Relaxed point defects in K2SrCu2Ge2Se6 (C2)

Each is one defect in a periodic cell, named by the atoms that it adds and removes. Nearby atoms may have rearranged, and its site needn't be the most stable one. Unless it was free, the lattice is the bulk crystal's, which may come from another functional.

Cu in place of one Se atom (Cu9Ge8K8Se23Sr4, charge +3), loosely relaxed in r2SCAN:
52
Lattice="0 -12.0879 0 5.9088 -6.044 -8.7153 8.0919 -6.044 8.7349" pbc="T T T"
Sr 6.166 -14.318 -8.385
Se 7.163 -11.979 -6.655
Se 6.978 -16.757 -6.557
K 8.322 -14.261 -4.393
K 4.741 -8.182 -4.366
K 4.601 -16.093 -4.341
K 8.271 -10.1 -4.269
Se 6.012 -14.18 -2.113
Se 9.477 -20.231 -1.968
Se 5.733 -6.066 -2.01
Se 2.31 -4.248 -2.002
Se 9.309 -16.41 -1.944
Se 9.303 -12.19 -1.907
Se 5.901 -10.258 -1.924
Se 2.407 -8.137 -1.896
Se 2.29 -12.166 -1.677
Cu 6.999 -16.229 -1.435
Cu 3.683 -10.008 -1.302
Se 12.726 -22.514 -1.199
Ge 7.04 -12.229 -1.242
Cu 10.325 -10.19 -1.209
Ge 3.51 -6.138 -1.202
Ge 10.476 -18.275 -1.078
Sr 3.799 -14.456 -0.134
Sr 7.082 -8.026 -0.016
Sr 10.391 -14.378 0.073
Cu 2.597 -11.378 0.526
Cu 13.462 -17.308 0.642
Ge 13.304 -11.738 1.009
Ge 6.924 -12.263 1.195
Cu 4.42 -9.929 1.246
Ge 3.502 -6.05 1.256
Ge 10.414 -18.289 1.358
Cu 10.163 -10.156 1.539
Cu 7.003 -16.238 1.574
Se 11.488 -20.339 1.937
Se 4.575 -12.176 1.89
Se 11.756 -16.454 2.046
Se 7.883 -10.264 1.994
Se 8.024 -14.168 2.071
Se 11.334 -12.179 2.126
Se 4.781 -7.866 2.115
Se 4.686 -4.162 2.084
Se 8.194 -18.193 2.178
K 9.436 -16.185 4.449
K 5.702 -10.334 4.443
K 9.234 -8.3 4.354
K 5.996 -14.403 4.636
Se 6.861 -8.25 6.659
Cu 8.111 -10.166 7.114
Se 6.947 -12.221 7.168
Ge 8.083 -6.517 7.589

Cu in place of one Se atom (Cu9Ge8K8Se23Sr4, charge -1), loosely relaxed in r2SCAN:
52
Lattice="0 -12.0879 0 5.9088 -6.044 -8.7153 8.0919 -6.044 8.7349" pbc="T T T"
Ge 5.839 -6.085 -7.446
Cu 5.9 -10.262 -7.261
Se 6.924 -8.186 -6.796
Se 7.22 -12.144 -6.691
K 4.662 -16.172 -4.286
K 8.275 -14.224 -4.292
K 8.216 -10.096 -4.299
K 4.686 -8.353 -4.264
Se 2.13 -12.269 -2.116
Se 9.409 -20.27 -1.95
Se 9.362 -16.393 -1.959
Se 5.804 -10.518 -1.964
Se 5.796 -6.159 -1.97
Se 5.955 -14.273 -1.939
Se 9.266 -12.203 -1.897
Se 2.311 -4.228 -1.903
Cu 7.055 -16.292 -1.466
Cu 10.469 -10.233 -1.363
Se 2.651 -8.262 -1.446
Ge 10.52 -18.31 -1.192
Ge 3.585 -6.066 -1.09
Ge 7.039 -12.333 -0.964
Cu 3.607 -10.819 -0.932
Sr 10.573 -14.274 0.027
Sr 3.509 -14.005 0.015
Sr 6.948 -8.363 0.011
Sr 13.961 -20.304 0.054
Cu 3.467 -8.999 0.694
Ge 10.484 -18.344 1.258
Ge 3.611 -5.846 1.343
Cu 1.78 -10.827 1.405
Se 3.997 -11.208 1.534
Cu 10.445 -10.315 1.492
Cu 7.12 -16.234 1.58
Ge 6.804 -12.472 1.572
Se 11.577 -20.354 1.978
Se 8.218 -18.305 1.971
Se 11.699 -16.461 2.012
Se 4.777 -15.971 1.976
Se 8.132 -10.419 1.966
Se 8.375 -14.307 2.082
Se 11.694 -12.244 2.109
Se 4.765 -7.683 2.204
K 5.71 -10.23 4.222
K 9.208 -8.368 4.296
K 9.31 -16.218 4.434
K 5.939 -14.281 4.437
Se 6.924 -8.224 6.632
Se 6.876 -16.368 6.803
Se 6.886 -12.2 6.769
Cu 8.075 -10.194 7.291
Ge 7.993 -6.277 7.534

Cu in place of one Se atom (Cu9Ge8K8Se23Sr4, charge -3), loosely relaxed in r2SCAN:
52
Lattice="0 -12.0879 0 5.9088 -6.044 -8.7153 8.0919 -6.044 8.7349" pbc="T T T"
Sr 5.885 -14.167 -8.578
Ge 5.686 -6.969 -7.454
Se 7.344 -12.095 -6.678
Se 6.884 -15.964 -6.491
Cu 7.499 -18.253 -6.392
K 8.211 -9.641 -4.537
K 4.555 -8.279 -4.432
K 4.598 -16.144 -4.333
K 8.313 -14.224 -4.272
Se 9.245 -11.99 -2.221
Se 5.797 -6.209 -2.055
Se 5.907 -14.209 -1.983
Se 5.78 -10.381 -2.008
Se 2.364 -8.168 -1.98
Se 9.477 -20.169 -1.912
Se 9.302 -16.334 -1.88
Se 2.176 -12.256 -1.927
Cu 3.442 -10.26 -1.597
Se 2.324 -4.279 -1.608
Cu 6.968 -16.277 -1.468
Cu 10.479 -10.144 -1.345
Ge 3.596 -6.267 -1.156
Ge 7.091 -12.251 -1.134
Ge 10.467 -18.204 -0.898
Sr 10.491 -14.005 -0.171
Sr 7.098 -8.343 -0.011
Sr 3.687 -14.047 0.175
Cu 0.951 -4.501 0.298
Se 13.057 -15.368 1.099
Ge 3.664 -6.351 1.297
Ge 6.884 -12.385 1.408
Cu 10.625 -10.068 1.388
Cu 7.09 -16.341 1.532
Ge 10.51 -17.916 1.621
Se 8.311 -14.381 1.94
Se 8.313 -10.439 1.88
Cu 3.3 -10.305 1.941
Se 4.765 -4.333 1.941
Se 11.588 -20.103 2.044
Se 8.123 -18.413 2.021
Se 11.599 -12.165 2.015
Se 4.705 -8.391 1.962
Se 3.786 -12.535 2.822
K 5.768 -10.372 4.288
K 9.315 -8.416 4.333
K 9.119 -16.397 4.413
K 5.96 -14.294 4.426
Se 6.783 -7.895 6.195
Se 6.786 -12.094 6.848
Se 6.913 -16.298 6.945
Cu 7.274 -9.841 7.412
Ge 7.945 -6.285 7.57

Cu in place of one Se atom (Cu9Ge8K8Se23Sr4, charge +2, atomic moments summing to 0.7 μB), loosely relaxed in r2SCAN:
52
Lattice="0 -12.0879 0 5.9088 -6.044 -8.7153 8.0919 -6.044 8.7349" pbc="T T T"
Sr 6.128 -14.39 -8.399
Se 6.957 -16.78 -6.572
Se 7.149 -12.035 -6.645
K 8.347 -14.309 -4.401
K 4.609 -16.055 -4.32
K 8.287 -10.118 -4.279
K 4.754 -8.17 -4.35
Se 6.059 -14.153 -2.133
Se 9.471 -20.204 -1.979
Se 5.714 -6.042 -1.992
Se 2.258 -4.233 -1.973
Se 9.32 -16.364 -1.866
Se 9.321 -12.157 -1.891
Se 5.969 -10.198 -1.917
Se 2.414 -8.131 -1.887
Se 2.529 -12.128 -1.826
Cu 6.999 -16.222 -1.427
Cu 3.701 -10.039 -1.39
Se 12.756 -22.581 -1.223
Ge 7.06 -12.196 -1.232
Cu 10.373 -10.149 -1.203
Ge 3.479 -6.121 -1.198
Ge 10.477 -18.263 -1.067
Sr 3.816 -14.42 -0.182
Sr 7.092 -7.994 -0.003
Sr 10.494 -14.267 0.105
Cu 2.517 -11.37 0.437
Cu 13.474 -17.333 0.642
Ge 13.203 -11.853 1.059
Ge 6.906 -12.255 1.205
Cu 4.372 -9.937 1.203
Ge 3.483 -6.066 1.255
Ge 10.414 -18.272 1.367
Cu 6.986 -16.234 1.556
Cu 10.146 -10.144 1.571
Se 4.556 -12.173 1.863
Se 11.473 -20.319 1.967
Se 11.769 -16.436 2.035
Se 8.013 -14.173 2.049
Se 7.848 -10.24 1.993
Se 4.773 -7.883 2.091
Se 4.665 -4.162 2.06
Se 8.194 -18.172 2.194
Se 11.227 -12.131 2.35
K 5.673 -10.409 4.443
K 9.218 -8.29 4.367
K 9.454 -16.195 4.477
K 6.045 -14.517 4.689
Se 6.791 -8.256 6.547
Cu 8.037 -10.145 7.097
Se 6.942 -12.242 7.179
Ge 8.188 -6.619 7.604

Cu in place of one Se atom (Cu9Ge8K8Se23Sr4, charge -2, atomic moments summing to 0.7 μB), loosely relaxed in r2SCAN:
52
Lattice="0 -12.0879 0 5.9088 -6.044 -8.7153 8.0919 -6.044 8.7349" pbc="T T T"
Ge 5.804 -6.902 -7.486
Se 7.316 -12.19 -6.681
Cu 7.721 -18.081 -6.64
Se 7.008 -15.891 -6.512
K 4.676 -16.089 -4.354
K 8.163 -9.976 -4.38
K 4.562 -8.25 -4.393
K 8.361 -14.189 -4.19
Se 9.443 -20.178 -1.992
Se 2.134 -12.274 -2.003
Se 2.356 -8.232 -1.964
Se 5.773 -6.197 -2.048
Se 9.264 -16.339 -1.9
Se 5.875 -14.215 -1.93
Se 9.173 -12.063 -1.916
Se 5.747 -10.362 -1.918
Se 2.215 -4.403 -1.682
Cu 3.414 -10.32 -1.575
Cu 6.94 -16.278 -1.428
Cu 10.444 -10.132 -1.322
Ge 3.564 -6.317 -1.178
Ge 10.434 -18.218 -0.962
Ge 6.944 -12.25 -1.013
Sr 3.493 -14.225 -0.002
Sr 10.531 -14.142 -0.043
Sr 7.119 -8.279 -0.018
Sr 13.935 -20.225 0.097
Cu 0.961 -4.586 0.319
Se 13.203 -15.31 1.178
Ge 3.635 -6.355 1.277
Cu 10.65 -10.068 1.393
Ge 10.494 -17.912 1.537
Cu 7.005 -16.348 1.541
Ge 6.945 -12.293 1.525
Cu 3.42 -10.197 1.831
Se 8.349 -10.327 1.924
Se 4.679 -4.321 1.941
Se 11.58 -20.077 2.036
Se 8.126 -18.361 2.04
Se 8.212 -14.376 1.972
Se 11.721 -12.126 2.024
Se 4.785 -8.291 2.026
Se 4.127 -12.453 2.333
K 5.76 -10.348 4.332
K 9.282 -8.368 4.345
K 9.099 -16.341 4.418
K 5.886 -14.299 4.419
Se 6.732 -7.934 6.266
Se 6.764 -12.096 6.845
Se 6.87 -16.308 6.915
Cu 7.275 -9.865 7.494
Ge 7.927 -6.28 7.529

Ge in place of one K atom (Cu8Ge9K7Se24Sr4, charge +1), relaxed in r2SCAN:
52
Lattice="0 -12.0879 0 5.9088 -6.044 -8.7153 8.0919 -6.044 8.7349" pbc="T T T"
Sr 5.897 -14.241 -8.682
Cu 5.902 -10.11 -7.393
Ge 5.887 -6.121 -7.296
Se 7.195 -12.046 -6.92
Se 7.003 -8.125 -6.702
Se 7.055 -16.296 -6.603
K 8.087 -14.196 -4.398
K 8.262 -10.114 -4.384
K 4.71 -8.471 -4.353
Ge 4.467 -4.391 -4.146
Se 5.7 -5.986 -2.422
Se 2.392 -4.299 -2.28
Se 9.413 -20.193 -1.991
Se 5.856 -14.183 -1.999
Se 9.233 -12.169 -1.97
Se 2.393 -8.168 -2.001
Se 9.336 -16.302 -1.861
Se 5.797 -10.293 -1.924
Se 2.17 -12.079 -1.839
Cu 7.002 -16.206 -1.548
Cu 10.396 -10.179 -1.4
Ge 3.518 -6.205 -1.359
Cu 3.497 -10.167 -1.337
Ge 10.555 -18.249 -1.207
Ge 6.978 -12.227 -1.208
Sr 3.461 -14.207 -0.029
Sr 7.028 -8.132 -0.045
Sr 10.489 -14.153 0.093
Ge 3.552 -6.127 1.102
Ge 10.54 -18.274 1.244
Ge 6.961 -12.189 1.239
Cu 7.099 -16.198 1.328
Cu 3.427 -10.197 1.449
Cu 10.513 -10.139 1.704
Se 4.553 -8.143 1.84
Se 4.778 -4.245 1.811
Se 8.264 -18.178 1.947
Se 11.702 -16.328 1.949
Se 8.164 -10.243 1.929
Se 8.08 -14.146 2.009
Se 4.701 -12.134 2.001
Se 11.649 -20.2 2.114
Se 11.775 -12.039 2.491
K 5.767 -14.273 4.342
K 9.217 -16.138 4.386
K 5.759 -10.014 4.369
K 9.266 -8.076 4.392
Se 6.892 -12.177 6.681
Se 6.806 -16.36 6.88
Se 7.039 -8.168 6.903
Cu 8.135 -10.231 7.208
Ge 8.016 -6.139 7.677

Ge in place of one K atom (Cu8Ge9K7Se24Sr4, charge -1), loosely relaxed in r2SCAN:
52
Lattice="0 -12.0879 0 5.9088 -6.044 -8.7153 8.0919 -6.044 8.7349" pbc="T T T"
Ge 5.921 -6.128 -7.548
Cu 5.923 -10.151 -7.323
Se 7.059 -8.121 -6.886
Se 7.087 -16.326 -6.759
Se 7.102 -12.129 -6.696
K 4.628 -8.067 -4.48
K 8.103 -14.264 -4.366
K 8.134 -9.972 -4.36
Ge 4.478 -4.516 -3.495
Se 5.534 -14.666 -2.52
Se 9.254 -16.338 -1.967
Se 2.33 -12.102 -2.039
Se 9.161 -12.034 -2.035
Se 5.799 -9.984 -1.973
Se 2.259 -8.12 -1.996
Se 9.43 -20.225 -1.915
Se 5.689 -6.324 -1.886
Se 2.334 -4.286 -1.778
Cu 6.925 -16.394 -1.701
Cu 10.555 -10.186 -1.493
Cu 3.49 -10.102 -1.542
Ge 6.774 -12.152 -1.338
Ge 10.487 -18.226 -1.194
Ge 3.423 -6.31 -1.073
Sr 10.429 -14.082 -0.125
Sr 3.742 -14.072 -0.041
Sr 13.925 -20.294 0.055
Sr 7.155 -8.396 0.213
Ge 7.044 -12.031 1.175
Ge 10.507 -18.203 1.252
Ge 3.474 -6.185 1.348
Cu 7.003 -16.228 1.436
Cu 3.481 -10.198 1.461
Cu 10.566 -10.07 1.606
Se 11.742 -12.109 1.847
Se 11.683 -16.225 1.855
Se 8.051 -14.152 1.854
Se 4.687 -4.237 1.934
Se 8.247 -18.177 2.027
Se 4.587 -8.162 2.022
Se 11.648 -20.112 2.08
Se 4.784 -12.08 2.08
Se 8.32 -10.314 2.34
K 9.325 -16.077 4.279
K 5.827 -14.225 4.33
K 5.785 -10.03 4.425
K 9.498 -8.225 4.476
Se 6.956 -16.319 6.687
Se 6.837 -12.147 6.744
Se 7.062 -8.118 6.729
Cu 8.023 -10.187 7.335
Ge 8.163 -18.216 7.464

Ge in place of one K atom (Cu8Ge9K7Se24Sr4, charge -3), relaxed in r2SCAN:
52
Lattice="0 -12.0879 0 5.9088 -6.044 -8.7153 8.0919 -6.044 8.7349" pbc="T T T"
Ge 5.915 -6.249 -7.527
Cu 5.92 -10.111 -7.267
Se 7.196 -8.144 -6.913
Se 7.024 -16.355 -6.719
Se 7.097 -12.102 -6.667
Ge 5.004 -16.292 -4.631
K 8.294 -14.073 -4.414
K 8.123 -9.992 -4.285
K 4.714 -7.984 -4.337
Se 5.612 -14.608 -2.937
Se 9.177 -16.345 -2.396
Cu 6.854 -16.381 -2.038
Se 2.296 -12.072 -2
Se 9.422 -20.18 -1.909
Se 9.117 -12.097 -1.93
Se 5.791 -10.103 -1.903
Se 2.315 -4.237 -1.866
Se 2.222 -8.11 -1.816
Se 5.756 -6.328 -1.72
Cu 10.475 -10.181 -1.512
Cu 3.484 -10.079 -1.453
Ge 10.414 -18.06 -1.195
Ge 6.728 -12.275 -1.235
Ge 3.457 -6.182 -1.165
Sr 3.925 -14.161 -0.269
Sr 10.304 -14.419 -0.192
Sr 13.675 -20.171 0.201
Sr 7.169 -8.299 0.209
Ge 7.03 -12.025 1.235
Ge 10.693 -18.309 1.291
Ge 3.444 -6.145 1.259
Cu 6.971 -16.23 1.616
Cu 3.473 -10.188 1.558
Se 11.709 -12.464 1.76
Se 11.704 -16.161 1.947
Se 8.047 -14.144 1.932
Cu 10.632 -10.401 1.916
Se 4.583 -8.132 1.972
Se 4.634 -4.203 1.974
Se 8.321 -18.138 2.058
Se 4.722 -12.134 2.056
Se 8.324 -10.281 2.335
Se 11.939 -20.712 2.691
K 9.359 -16.016 4.332
K 5.781 -14.195 4.381
K 5.83 -10.051 4.357
K 9.417 -8.161 4.499
Se 6.809 -12.107 6.714
Se 6.904 -16.299 6.797
Se 7.013 -8.126 6.751
Cu 8.085 -10.189 7.305
Ge 8.124 -18.23 7.496

Ge in place of one K atom (Cu8Ge9K7Se24Sr4, charge -2, atomic moments summing to 0.7 μB), relaxed in r2SCAN:
52
Lattice="0 -12.0879 0 5.9088 -6.044 -8.7153 8.0919 -6.044 8.7349" pbc="T T T"
Ge 5.897 -6.26 -7.498
Cu 5.921 -10.165 -7.279
Se 7.163 -8.176 -6.921
Se 7.132 -12.14 -6.678
Se 7.007 -16.381 -6.623
Ge 4.928 -16.108 -4.777
K 8.386 -14.111 -4.376
K 8.135 -10.022 -4.302
K 4.725 -8.091 -4.347
Se 5.635 -14.562 -3.029
Se 9.223 -16.354 -2.157
Cu 6.872 -16.354 -2.127
Se 2.288 -12.072 -1.966
Se 9.418 -20.228 -1.898
Se 9.1 -12.113 -1.925
Se 5.791 -10.143 -1.905
Se 2.292 -8.097 -1.903
Se 2.303 -4.23 -1.866
Se 5.767 -6.302 -1.832
Cu 10.461 -10.225 -1.451
Cu 3.49 -10.089 -1.44
Ge 10.448 -18.188 -1.153
Ge 6.723 -12.306 -1.221
Ge 3.489 -6.16 -1.209
Sr 3.924 -14.156 -0.271
Sr 10.33 -14.291 -0.119
Sr 13.898 -20.246 0.121
Sr 7.12 -8.292 0.169
Ge 7.023 -12.022 1.25
Ge 3.468 -6.149 1.225
Ge 10.555 -18.278 1.349
Cu 6.978 -16.191 1.63
Cu 3.47 -10.189 1.592
Cu 10.61 -10.307 1.778
Se 11.698 -16.235 1.942
Se 11.705 -12.396 1.865
Se 4.644 -4.203 1.95
Se 8.055 -14.124 1.99
Se 4.587 -8.138 1.952
Se 8.241 -18.15 2.105
Se 4.713 -12.139 2.08
Se 8.309 -10.246 2.305
Se 11.821 -20.461 2.39
K 9.332 -16.034 4.363
K 5.778 -14.215 4.395
K 5.831 -10.075 4.4
K 9.444 -8.188 4.523
Se 6.882 -16.325 6.813
Se 6.821 -12.139 6.787
Se 7.009 -8.133 6.782
Cu 8.077 -10.193 7.345
Ge 8.115 -18.237 7.519

Ge in place of one Sr atom (Cu8Ge9K8Se24Sr3, charge +2), relaxed in r2SCAN:
52
Lattice="0 -12.0879 0 5.9088 -6.044 -8.7153 8.0919 -6.044 8.7349" pbc="T T T"
Ge 5.852 -6.17 -7.501
Cu 5.918 -10.188 -7.281
Se 6.999 -16.157 -7.025
Se 7.001 -12.284 -6.935
Se 7 -8.116 -6.715
K 4.706 -16.072 -4.358
K 8.215 -14.258 -4.367
K 8.117 -10.106 -4.353
K 4.63 -8.234 -4.33
Se 9.327 -16.399 -1.969
Se 2.256 -12.139 -1.992
Se 9.258 -12.101 -1.991
Se 5.686 -6.134 -2.013
Se 9.406 -20.247 -1.949
Se 5.972 -14.205 -1.933
Se 5.748 -10.278 -1.928
Se 2.277 -4.229 -1.938
Se 2.191 -8.17 -1.707
Cu 6.998 -16.293 -1.428
Cu 3.432 -10.154 -1.387
Cu 10.523 -10.168 -1.387
Ge 10.523 -18.296 -1.193
Ge 6.995 -12.174 -1.205
Ge 3.436 -6.147 -1.192
Ge 13.975 -20.318 0.033
Sr 3.535 -14.216 0.031
Sr 10.446 -14.212 0.011
Sr 6.991 -8.139 0.014
Ge 10.536 -18.24 1.22
Ge 6.979 -12.179 1.239
Ge 3.446 -6.211 1.223
Cu 3.435 -10.176 1.398
Cu 10.547 -10.179 1.395
Cu 6.987 -16.308 1.451
Se 11.78 -20.274 1.722
Se 11.689 -16.325 1.982
Se 8.001 -14.215 1.957
Se 4.715 -12.094 2.03
Se 11.717 -12.15 2.042
Se 8.233 -10.284 1.961
Se 4.563 -8.171 1.958
Se 4.662 -4.327 2.013
Se 8.294 -18.234 2.055
K 9.264 -16.066 4.395
K 5.773 -14.246 4.401
K 5.865 -10.099 4.397
K 9.35 -8.221 4.372
Se 6.975 -8.11 6.751
Se 6.974 -12.275 6.989
Se 6.964 -16.149 7.069
Cu 8.053 -10.179 7.347
Ge 8.118 -18.249 7.537

Ge in place of one Sr atom (Cu8Ge9K8Se24Sr3, charge -2), loosely relaxed in r2SCAN:
52
Lattice="0 -12.0879 0 5.9088 -6.044 -8.7153 8.0919 -6.044 8.7349" pbc="T T T"
Ge 5.898 -6.098 -7.953
Cu 5.952 -10.074 -7.266
Se 7.004 -16.21 -7.058
Se 6.96 -7.987 -6.781
Se 7.124 -12.066 -6.669
K 4.789 -16.18 -4.433
K 8.158 -14.238 -4.387
K 8.204 -9.976 -4.407
K 4.637 -8.163 -4.388
Se 9.22 -20.082 -1.982
Se 2.556 -12.206 -2.04
Se 9.321 -12.097 -1.969
Se 5.754 -6.166 -1.955
Se 2.34 -4.344 -1.971
Se 9.316 -16.305 -1.909
Se 5.957 -14.222 -1.926
Se 5.952 -10.24 -1.945
Se 2.379 -8.236 -1.8
Cu 3.642 -10.2 -1.466
Cu 7.002 -16.294 -1.407
Cu 10.314 -10.008 -1.36
Ge 10.51 -18.246 -1.195
Ge 7.058 -12.213 -1.219
Ge 3.488 -6.239 -1.169
Ge 13.807 -20.321 0.018
Sr 3.426 -14.222 -0.018
Sr 10.583 -14.212 0.025
Sr 6.976 -8.149 0.11
Ge 6.986 -12.223 1.239
Ge 10.539 -18.253 1.259
Ge 3.446 -6.158 1.278
Cu 3.453 -10.178 1.354
Cu 10.491 -10.196 1.414
Cu 7.042 -16.28 1.484
Se 11.644 -20.262 1.918
Se 11.809 -12.117 1.895
Se 11.714 -16.346 2.04
Se 8.091 -14.206 1.997
Se 4.718 -12.136 1.986
Se 8.19 -10.311 1.999
Se 4.554 -8.145 2.038
Se 4.719 -4.247 1.952
Se 8.292 -18.218 2.093
K 5.749 -14.307 4.418
K 5.805 -10.15 4.423
K 9.26 -16.15 4.535
K 9.34 -8.23 4.474
Se 6.858 -12.361 6.798
Ge 8.035 -18.236 6.91
Se 7.026 -8.522 6.887
Se 6.755 -15.858 7.186
Cu 8.139 -10.492 7.296

Ge in place of one Sr atom (Cu8Ge9K8Se24Sr3, charge +1, atomic moments summing to 0.8 μB), relaxed in r2SCAN:
52
Lattice="0 -12.0879 0 5.9088 -6.044 -8.7153 8.0919 -6.044 8.7349" pbc="T T T"
Ge 5.863 -6.158 -7.495
Cu 5.919 -10.173 -7.272
Se 7.018 -16.192 -6.98
Se 7.032 -12.237 -6.872
Se 6.994 -8.11 -6.709
K 4.709 -16.084 -4.366
K 8.203 -14.262 -4.371
K 8.126 -10.109 -4.355
K 4.628 -8.232 -4.329
Se 9.32 -16.378 -1.958
Se 2.256 -12.141 -1.992
Se 9.258 -12.12 -1.986
Se 5.694 -6.131 -2.011
Se 9.406 -20.237 -1.947
Se 5.947 -14.208 -1.933
Se 5.763 -10.286 -1.919
Se 2.286 -4.231 -1.946
Se 2.243 -8.167 -1.765
Cu 6.994 -16.288 -1.425
Cu 3.449 -10.162 -1.383
Cu 10.51 -10.175 -1.394
Ge 10.533 -18.278 -1.198
Ge 6.998 -12.193 -1.205
Ge 3.442 -6.157 -1.194
Ge 13.978 -20.326 0.03
Sr 3.51 -14.22 0.025
Sr 10.47 -14.217 0.014
Sr 6.99 -8.139 0.017
Ge 10.527 -18.249 1.226
Ge 6.976 -12.196 1.24
Ge 3.443 -6.196 1.23
Cu 3.456 -10.188 1.405
Cu 10.518 -10.177 1.409
Cu 6.986 -16.295 1.452
Se 11.726 -20.267 1.783
Se 11.687 -16.329 1.984
Se 8.028 -14.214 1.961
Se 4.716 -12.12 2.025
Se 11.716 -12.144 2.036
Se 8.207 -10.29 1.961
Se 4.564 -8.164 1.963
Se 4.663 -4.301 1.998
Se 8.28 -18.225 2.053
K 9.264 -16.079 4.402
K 5.78 -14.258 4.406
K 5.848 -10.103 4.395
K 9.356 -8.228 4.361
Se 6.983 -8.106 6.74
Se 6.948 -12.23 6.921
Se 6.952 -16.187 7.019
Cu 8.059 -10.165 7.327
Ge 8.11 -18.242 7.533

Ge in place of one Sr atom (Cu8Ge9K8Se24Sr3, charge -1, atomic moments summing to 0.7 μB), loosely relaxed in r2SCAN:
52
Lattice="0 -12.0879 0 5.9088 -6.044 -8.7153 8.0919 -6.044 8.7349" pbc="T T T"
Ge 5.908 -6.129 -7.679
Cu 5.953 -10.102 -7.251
Se 7.014 -16.181 -7
Se 7.107 -12.116 -6.734
Se 7.005 -8.049 -6.693
K 4.766 -16.132 -4.403
K 8.182 -14.231 -4.382
K 8.199 -10.054 -4.366
K 4.643 -8.217 -4.347
Se 2.384 -12.183 -2.068
Se 9.319 -20.16 -1.964
Se 9.313 -12.108 -1.961
Se 5.738 -6.152 -1.985
Se 2.319 -4.31 -1.968
Se 9.318 -16.324 -1.921
Se 5.944 -14.206 -1.942
Se 5.877 -10.267 -1.931
Se 2.342 -8.214 -1.815
Cu 3.556 -10.213 -1.454
Cu 6.994 -16.282 -1.432
Cu 10.45 -10.085 -1.371
Ge 10.522 -18.254 -1.204
Ge 7.043 -12.209 -1.218
Ge 3.479 -6.217 -1.185
Ge 13.905 -20.331 -0.015
Sr 3.439 -14.217 -0.026
Sr 10.559 -14.215 0.021
Sr 6.993 -8.142 0.065
Ge 10.542 -18.267 1.238
Ge 6.981 -12.22 1.229
Ge 3.452 -6.163 1.255
Cu 3.461 -10.155 1.38
Cu 10.491 -10.207 1.436
Cu 7.027 -16.289 1.46
Se 11.674 -20.283 1.85
Se 4.702 -4.245 1.939
Se 11.714 -16.35 2.009
Se 8.075 -14.21 1.969
Se 4.706 -12.126 1.96
Se 11.777 -12.14 1.997
Se 8.182 -10.31 1.98
Se 4.576 -8.132 2.013
Se 8.295 -18.222 2.074
K 5.752 -14.258 4.379
K 5.786 -10.149 4.382
K 9.342 -8.27 4.401
K 9.252 -16.103 4.459
Se 6.881 -12.286 6.804
Se 6.986 -8.354 6.76
Se 6.89 -15.969 7.03
Ge 8.063 -18.236 7.273
Cu 8.101 -10.334 7.299

Ge in place of one Cu atom (Cu7Ge9K8Se24Sr4, charge +1), relaxed in r2SCAN:
52
Lattice="0 -12.0879 0 5.9088 -6.044 -8.7153 8.0919 -6.044 8.7349" pbc="T T T"
Ge 5.898 -10.209 -7.894
Ge 5.86 -6.155 -7.51
Se 7.104 -16.387 -6.721
Se 6.949 -8.179 -6.712
Se 7.138 -12.139 -6.649
K 4.721 -16.096 -4.349
K 8.245 -14.285 -4.294
K 8.205 -10.056 -4.291
K 4.686 -8.186 -4.298
Se 2.263 -12.142 -1.987
Se 9.262 -12.125 -1.975
Se 5.77 -6.093 -1.966
Se 2.353 -4.218 -1.975
Se 9.416 -20.229 -1.907
Se 9.324 -16.337 -1.921
Se 5.94 -14.176 -1.95
Se 5.804 -10.28 -1.924
Se 2.405 -8.132 -1.941
Cu 7.006 -16.223 -1.401
Cu 3.494 -10.18 -1.414
Cu 10.501 -10.181 -1.391
Ge 10.532 -18.247 -1.228
Ge 7.013 -12.187 -1.198
Ge 3.509 -6.151 -1.232
Sr 3.559 -14.171 0.001
Sr 10.436 -14.177 0.021
Sr 0.002 -8.242 0.004
Sr 6.996 -8.159 0.037
Ge 10.493 -18.268 1.219
Ge 6.985 -12.193 1.249
Ge 3.5 -6.155 1.213
Cu 6.983 -16.233 1.422
Cu 3.491 -10.201 1.415
Cu 10.502 -10.184 1.442
Se 11.59 -20.229 1.978
Se 8.262 -18.156 2.021
Se 8.052 -14.19 1.99
Se 4.732 -12.134 2.031
Se 11.724 -12.145 2.029
Se 8.196 -10.291 1.985
Se 4.542 -8.147 1.967
Se 4.675 -4.251 1.967
Se 11.721 -16.354 2.055
K 9.256 -16.082 4.417
K 5.752 -14.29 4.369
K 5.799 -10.079 4.366
K 9.294 -8.205 4.367
Se 6.867 -12.211 6.689
Se 6.894 -16.359 6.786
Se 6.965 -8.141 6.758
Cu 8.091 -10.212 7.197
Ge 8.101 -18.27 7.491

Ge in place of one Cu atom (Cu7Ge9K8Se24Sr4, charge -1), loosely relaxed in r2SCAN:
52
Lattice="0 -12.0879 0 5.9088 -6.044 -8.7153 8.0919 -6.044 8.7349" pbc="T T T"
Ge 5.995 -10.529 -7.876
Ge 6.159 -18.086 -7.067
Se 7.157 -15.788 -6.823
Se 6.874 -8.671 -6.781
Se 7.217 -12.433 -6.675
K 4.769 -16.008 -4.419
K 4.707 -8.107 -4.432
K 8.198 -10.244 -4.348
K 8.34 -14.279 -4.214
Se 9.389 -20.228 -1.988
Se 2.241 -12.129 -1.984
Se 5.811 -10.286 -1.957
Se 2.446 -8.143 -2.025
Se 5.793 -6.084 -2.036
Se 2.348 -4.26 -2.022
Se 9.328 -16.273 -1.85
Se 5.892 -14.18 -1.901
Se 9.254 -12.129 -1.874
Cu 7 -16.216 -1.403
Cu 3.498 -10.193 -1.434
Cu 10.526 -10.155 -1.379
Ge 10.522 -18.248 -1.301
Ge 3.533 -6.169 -1.282
Ge 6.98 -12.192 -1.161
Sr 3.38 -14.172 0.021
Sr 7.022 -8.157 -0.04
Sr 10.612 -14.115 0.129
Ge 10.507 -18.257 1.162
Ge 3.544 -6.21 1.176
Ge 6.919 -12.191 1.286
Cu 6.983 -16.216 1.401
Cu 10.367 -10.18 1.427
Cu 3.547 -10.083 1.508
Se 11.536 -20.252 1.88
Se 8.26 -18.155 1.937
Se 4.666 -4.249 1.889
Se 8.054 -14.177 1.98
Se 4.651 -12.118 2.043
Se 11.731 -12.01 2.02
Se 8.081 -10.249 2.006
Se 4.742 -8.067 1.992
Se 11.753 -16.437 2.078
K 5.694 -14.388 4.298
K 9.259 -16.137 4.403
K 5.763 -9.981 4.399
K 9.271 -8.167 4.394
Se 6.78 -12.209 6.431
Se 6.887 -16.438 6.708
Se 7.063 -8.15 6.852
Cu 8.07 -10.316 7.237
Ge 8.136 -18.23 7.8
Sr 7.991 -14.198 8.523
